Relaxed surfaces of PbAs2Te4 (C2/m)

Miller indices refer to the conventional cell with roughly a = 14.6 Å, b = 4.2 Å, c = 7.4 Å, beta = 100.0°. A slab's termination, or an adsorbate's site, needn't be the most stable one. Unless it was free, the lattice is the bulk crystal's, which may come from another functional.

A (001) slab (4 As, 2 Pb and 8 Te atoms), relaxed in r2SCAN+rVV10:
14
Lattice="4.1606 0 0 2.0803 7.4567 0 0 0 27.0386" pbc="T T F"
Te 4.16 2.51 7.304
As 2.079 4.016 8.332
Te 4.157 6.313 9.111
Pb 4.157 0.932 10.03
Te 2.079 3.318 10.88
As 4.161 5.361 11.715
Te 2.08 6.891 12.855
Te 4.161 3.466 14.184
As 2.08 4.996 15.323
Te 4.162 7.039 16.159
Pb 4.164 1.968 17.009
Te 2.084 4.044 17.928
As 4.162 6.341 18.707
Te 4.161 0.39 19.734

A (10-1) slab (8 As, 4 Pb and 16 Te atoms), relaxed in r2SCAN+rVV10:
28
Lattice="4.1606 0 0 0 15.6424 0 0 0 28.1795" pbc="T T F"
Te 0 5.115 7.232
Te 2.08 9.315 7.307
Pb 2.08 6.678 8.873
As 0 10.141 8.981
As 0 3.294 9.106
Te 0 0.19 10.674
Te 2.08 11.767 10.658
Te 2.08 3.955 10.764
Te 0 8.273 10.859
As 2.08 1.092 12.321
Pb 0 13.266 12.45
As 2.08 9.754 12.537
Te 0 2.738 13.883
Te 2.08 6.982 13.939
Te 0 10.618 14.241
Te 2.08 14.862 14.296
As 0 7.845 15.643
Pb 2.08 4.333 15.73
As 0 0.866 15.858
Te 2.08 9.326 17.321
Te 0 13.645 17.415
Te 2.08 1.767 17.505
Te 0 5.833 17.522
As 2.08 14.306 19.073
As 2.08 7.459 19.199
Pb 0 10.921 19.307
Te 0 8.284 20.872
Te 2.08 12.484 20.948

A (20-1) slab (6 As, 3 Pb and 12 Te atoms), relaxed in r2SCAN+rVV10:
21
Lattice="4.1606 0 0 2.0803 9.6069 0 0 0 29.9248" pbc="T T F"
Te 4.161 8.793 7.26
As 4.164 6.444 8.389
Te 4.163 3.038 8.753
Pb 4.161 0.04 9.37
Te 2.083 6.473 10.181
As 2.081 3.256 10.629
Te 2.081 0.787 11.743
Te 4.161 4.189 12.702
As 4.163 1.635 13.775
Te 2.08 8.147 14.252
Pb 2.08 5.037 14.962
Te 2.08 1.928 15.673
As 4.158 8.44 16.15
Te 4.16 5.885 17.223
Te 2.079 9.288 18.182
As 2.08 6.819 19.296
Te 2.078 3.602 19.744
Pb 2.08 0.428 20.555
Te 4.159 7.036 21.172
As 4.157 3.631 21.536
Te 4.16 1.282 22.665
